Relaxed surfaces of NiHfO3 (R-3)

Miller indices refer to the conventional cell with roughly a = 5.3 Å, c = 14.2 Å. A slab's termination, or an adsorbate's site, needn't be the most stable one. Unless it was free, the lattice is the bulk crystal's, which may come from another functional.

A (0001) slab (8 Hf, 8 Ni and 24 O atoms), relaxed in r2SCAN+U:
40
Lattice="5.2964 0 0 -2.6482 4.5868 0 0 0 33.1425" pbc="T T F"
Ni 0 0 8.038
O 3.471 0.087 8.469
O 0.988 1.537 8.469
O 3.485 2.962 8.469
Hf 0 3.058 9.329
Hf 2.648 1.529 9.816
O -0.843 1.679 10.749
O 1.615 3.017 10.749
O -0.772 4.477 10.749
Ni 0 0 11.687
Ni 0 3.058 12.182
O 3.707 0.006 13.102
O 0.8 1.373 13.102
O 3.438 3.208 13.102
Hf 2.648 1.529 13.898
Hf 0 0 14.59
O 1.842 0.162 15.395
O 4.235 1.514 15.395
O 1.868 2.911 15.395
Ni 0 3.058 16.331
Ni 2.648 1.529 16.812
O 0.78 1.676 17.748
O -1.587 3.073 17.748
O 0.807 4.425 17.748
Hf 0 0 18.552
Hf 0 3.058 19.245
O -0.79 1.379 20.04
O 1.849 3.213 20.04
O -1.059 4.581 20.04
Ni 2.648 1.529 20.96
Ni 0 0 21.455
O 3.421 0.11 22.394
O 1.033 1.569 22.394
O 3.491 2.907 22.394
Hf 0 3.058 23.327
Hf 2.648 1.529 23.814
O -0.837 1.624 24.673
O 1.66 3.05 24.673
O -0.823 4.499 24.673
Ni 0 0 25.104

A (10-14) slab (16 Hf, 16 Ni and 48 O atoms), relaxed in r2SCAN+U:
80
Lattice="5.2964 0 0 0 15.3738 0 0 0 26.0744" pbc="T T F"
O 4.247 5.373 7.579
O 4.247 13.06 7.578
O 1.903 6.56 8.381
O 1.903 14.247 8.381
O 3.373 2.578 8.472
O 3.373 10.265 8.472
Hf 2.825 4.499 8.632
Hf 2.825 12.186 8.632
Ni 2.729 0.674 8.79
Ni 2.729 8.361 8.79
Hf 0.092 6.085 8.982
Hf 0.092 13.772 8.982
Ni 5.179 2.317 9.287
O 0.858 4.114 9.297
Ni 5.179 10.004 9.287
O 0.858 11.8 9.297
O 4.576 0.273 9.408
O 4.577 7.96 9.408
O 1.559 1.369 10.271
O 3.731 5.141 10.259
O 1.559 9.056 10.271
O 3.731 12.828 10.259
O 0.785 6.27 11.109
O 0.785 13.957 11.109
O 4.518 2.435 11.183
O 4.518 10.122 11.183
Ni 0.013 4.359 11.389
Ni 0.013 12.046 11.389
Hf 0.001 0.391 11.45
Hf 0.001 8.078 11.45
Hf 2.64 2.063 11.841
Hf 2.64 9.75 11.841
Ni 2.653 5.831 11.914
Ni 2.653 13.518 11.914
O 3.444 0.061 12.162
O 1.871 3.883 12.215
O 3.444 7.748 12.162
O 1.871 11.57 12.215
O 1.066 1.122 13.004
O 1.066 8.809 13.004
O 4.23 5.011 13.07
O 4.23 12.698 13.07
O 3.425 2.251 13.859
O 1.852 6.072 13.912
O 3.425 9.938 13.859
O 1.852 13.759 13.913
Ni 2.643 0.302 14.16
Hf 2.657 4.07 14.233
Ni 2.643 7.989 14.161
Hf 2.657 11.757 14.234
Hf 5.296 5.743 14.624
Hf 5.296 13.43 14.624
Ni 5.283 1.774 14.686
Ni 5.283 9.461 14.686
O 0.778 3.699 14.891
O 0.778 11.386 14.891
O 4.512 7.55 14.966
O 4.511 15.237 14.966
O 1.566 0.992 15.815
O 3.738 4.765 15.803
O 1.566 8.679 15.815
O 3.738 12.451 15.803
O 0.72 5.861 16.666
O 0.72 13.547 16.666
O 4.438 2.02 16.777
Ni 0.117 3.816 16.787
O 4.438 9.707 16.777
Ni 0.117 11.503 16.787
Hf 5.204 0.049 17.093
Hf 5.204 7.736 17.093
Ni 2.567 5.46 17.285
Ni 2.567 13.146 17.285
Hf 2.471 1.635 17.443
Hf 2.472 9.322 17.443
O 1.924 3.555 17.602
O 1.924 11.242 17.602
O 3.393 7.26 17.693
O 3.393 14.947 17.693
O 1.049 0.76 18.496
O 1.049 8.447 18.496

A (10-17) slab (24 Hf, 24 Ni and 72 O atoms), relaxed in r2SCAN+U:
120
Lattice="5.2964 0 0 0 23.3435 0 0 0 28.6887" pbc="T T F"
O 1.511 18.021 7.576
O 4.443 19.282 8.016
Ni 5.251 20.967 8.309
O 1.797 20.933 8.742
Hf 0.093 17.438 8.815
Hf 2.625 19.069 8.771
O 0.679 15.556 9.095
O 4.353 22.304 9.322
O 1.589 10.702 9.433
O 3.438 17.26 9.58
O 1.831 0.333 9.9
O 4.532 12.02 9.908
Ni 0.049 13.84 9.887
Ni 2.487 15.538 9.965
Ni 2.649 2.009 10.191
O 1.009 18.49 10.215
Hf 2.652 21.773 10.48
O 4.495 1.943 10.599
Hf 2.725 11.729 10.627
O 1.902 13.635 10.591
Hf 5.296 0.093 10.714
Hf 0.163 10.129 10.672
O 3.406 19.883 10.726
O 0.727 8.239 10.992
O 1.725 3.323 11.191
O 4.191 14.902 11.155
O 3.501 9.911 11.421
Ni 2.643 18.082 11.49
O 0.856 21.595 11.463
Ni 5.278 19.686 11.624
O 4.541 4.71 11.82
Ni 0.07 6.533 11.79
O 1.851 16.166 11.763
Ni 2.533 8.189 11.871
O 3.677 22.811 11.978
O 1.075 11.145 12.091
Hf 0.045 2.78 12.391
O 4.494 17.845 12.406
O 1.919 6.285 12.488
Hf 2.636 14.274 12.538
Hf 5.267 15.991 12.485
O 0.786 0.869 12.573
Hf 2.716 4.4 12.577
O 3.434 12.443 12.633
O 1.562 19.126 12.928
O 4.196 7.537 13.06
O 3.52 2.541 13.302
O 0.782 14.142 13.301
Ni 5.283 22.343 13.32
Ni 2.666 10.683 13.389
Ni 2.657 0.597 13.477
Ni 0.003 12.238 13.52
O 4.509 20.396 13.501
O 1.883 8.781 13.674
O 1.079 3.77 13.869
O 3.701 15.376 13.853
Hf 2.637 20.24 14.2
O 1.855 22.081 14.186
O 4.526 10.448 14.302
Hf 5.295 18.531 14.297
Hf 0.002 8.596 14.392
O 0.771 16.679 14.387
O 3.442 5.046 14.503
Hf 2.659 6.887 14.489
O 4.217 0.014 14.82
O 1.595 11.751 14.836
O 3.413 18.346 15.015
Ni 2.64 3.186 15.212
O 0.787 6.731 15.188
Ni 5.293 14.889 15.169
Ni 2.631 16.444 15.3
O 1.776 1.243 15.387
Ni 0.013 4.784 15.369
O 4.514 12.986 15.387
O 1.1 19.59 15.629
O 3.734 8.001 15.761
O 4.511 2.915 16.116
O 1.863 14.684 16.055
Hf 2.58 22.727 16.112
Hf 0.029 11.136 16.203
Hf 2.661 12.853 16.151
O 3.377 20.842 16.201
Hf 5.251 1.004 16.298
O 0.802 9.282 16.283
O 4.221 15.982 16.598
O 1.619 4.316 16.711
Ni 2.763 18.938 16.818
O 3.446 10.961 16.925
Ni 5.226 20.595 16.899
O 0.756 22.417 16.868
Ni 0.018 7.441 17.065
O 4.44 5.532 17.225
Ni 2.653 9.045 17.199
O 1.795 17.216 17.268
O 3.571 0.461 17.498
O 1.106 12.225 17.534
O 4.569 18.889 17.696
Hf 0.001 3.691 17.975
O 1.891 7.244 17.963
Hf 5.134 16.998 18.016
O 0.801 1.84 18.09
O 3.395 13.493 18.098
Hf 2.572 15.398 18.061
Hf 2.645 5.354 18.209
Ni 2.647 1.774 18.497
O 4.287 8.637 18.474
Ni 2.81 11.589 18.724
O 3.465 3.45 18.789
Ni 5.248 13.287 18.802
O 0.765 15.107 18.781
O 1.858 9.867 19.108
O 3.708 16.426 19.256
O 0.943 4.824 19.367
O 4.617 11.571 19.594
O 3.499 6.194 19.947
Hf 2.672 8.058 19.917
Hf 5.204 9.689 19.874
Ni 0.045 6.16 20.38
O 0.853 7.845 20.673
O 3.785 9.106 21.113

A (01-15) slab (20 Hf, 20 Ni and 60 O atoms), relaxed in r2SCAN+U:
100
Lattice="5.2964 0 0 0 17.9027 0 0 0 26.6599" pbc="T T F"
O 0.272 2.317 7.397
O 2.92 11.269 7.397
O 4.334 5.783 7.847
O 1.686 14.734 7.847
Hf 0.053 4.094 8.227
Ni 5.212 7.45 8.153
Hf 2.701 13.046 8.227
Ni 2.564 16.401 8.153
O 3.482 0.233 8.445
O 0.834 9.185 8.445
O 1.827 4.59 8.778
O 4.475 13.541 8.778
Hf 5.217 1.086 8.902
Hf 2.568 10.037 8.902
Ni 2.746 6.325 9.144
O 3.639 8.259 9.051
Ni 0.098 15.277 9.144
O 0.991 17.211 9.052
O 4.472 3.038 9.666
O 1.823 11.99 9.666
O 0.805 7.01 9.891
O 3.453 15.961 9.891
O 1.555 1.798 10.23
O 4.203 10.75 10.23
Hf 2.628 0.113 10.388
Ni 2.615 3.601 10.365
Hf 5.276 9.065 10.388
Ni 5.263 12.552 10.365
O 3.49 5.506 10.856
O 0.842 14.457 10.856
O 4.451 0.678 10.995
O 1.802 9.629 10.995
Ni 5.279 2.533 11.519
Hf 0.021 6.093 11.499
Ni 2.631 11.485 11.519
Hf 2.669 15.044 11.499
O 1.046 4.354 11.59
O 3.694 13.305 11.59
O 4.513 8.038 11.97
O 1.865 16.989 11.97
O 3.416 3.153 12.273
O 0.768 12.104 12.273
O 1.604 6.838 12.75
Ni 2.645 8.638 12.685
O 4.252 15.789 12.75
Ni 5.293 17.589 12.685
Hf 2.662 5.111 12.83
Hf 0.014 14.063 12.83
O 0.813 1.573 13.182
O 3.461 10.524 13.182
O 4.483 5.695 13.477
O 1.835 14.647 13.477
Hf 2.634 2.157 13.83
Hf 5.283 11.108 13.83
O 3.693 0.43 13.91
O 1.044 9.381 13.91
Ni 0.003 7.581 13.975
Ni 2.651 16.533 13.975
O 1.88 4.115 14.387
O 4.528 13.066 14.387
O 3.431 8.181 14.69
O 0.783 17.133 14.69
O 4.25 2.914 15.07
Ni 0.018 4.735 15.141
O 1.602 11.866 15.07
Ni 2.666 13.686 15.141
Hf 5.275 1.175 15.161
Hf 2.627 10.127 15.161
O 0.846 6.59 15.665
O 3.494 15.542 15.665
O 1.806 1.762 15.803
O 4.454 10.714 15.803
Ni 2.681 3.667 16.295
Hf 2.668 7.155 16.272
Ni 0.033 12.619 16.295
Hf 0.02 16.106 16.272
O 3.741 5.47 16.43
O 1.093 14.421 16.43
O 4.491 0.258 16.769
O 1.843 9.21 16.769
O 0.825 4.23 16.993
O 3.473 13.181 16.993
Ni 2.55 0.943 17.516
Ni 5.198 9.894 17.516
O 4.306 7.96 17.608
O 1.658 16.911 17.608
Hf 0.08 6.182 17.758
Hf 2.728 15.134 17.758
O 3.469 2.678 17.882
O 0.821 11.629 17.882
O 1.815 7.035 18.214
O 4.463 15.986 18.214
Hf 5.243 3.174 18.433
Hf 2.595 12.125 18.433
Ni 2.732 8.77 18.506
Ni 0.084 17.721 18.506
O 0.963 1.485 18.812
O 3.611 10.437 18.812
O 5.024 4.951 19.263
O 2.376 13.902 19.263
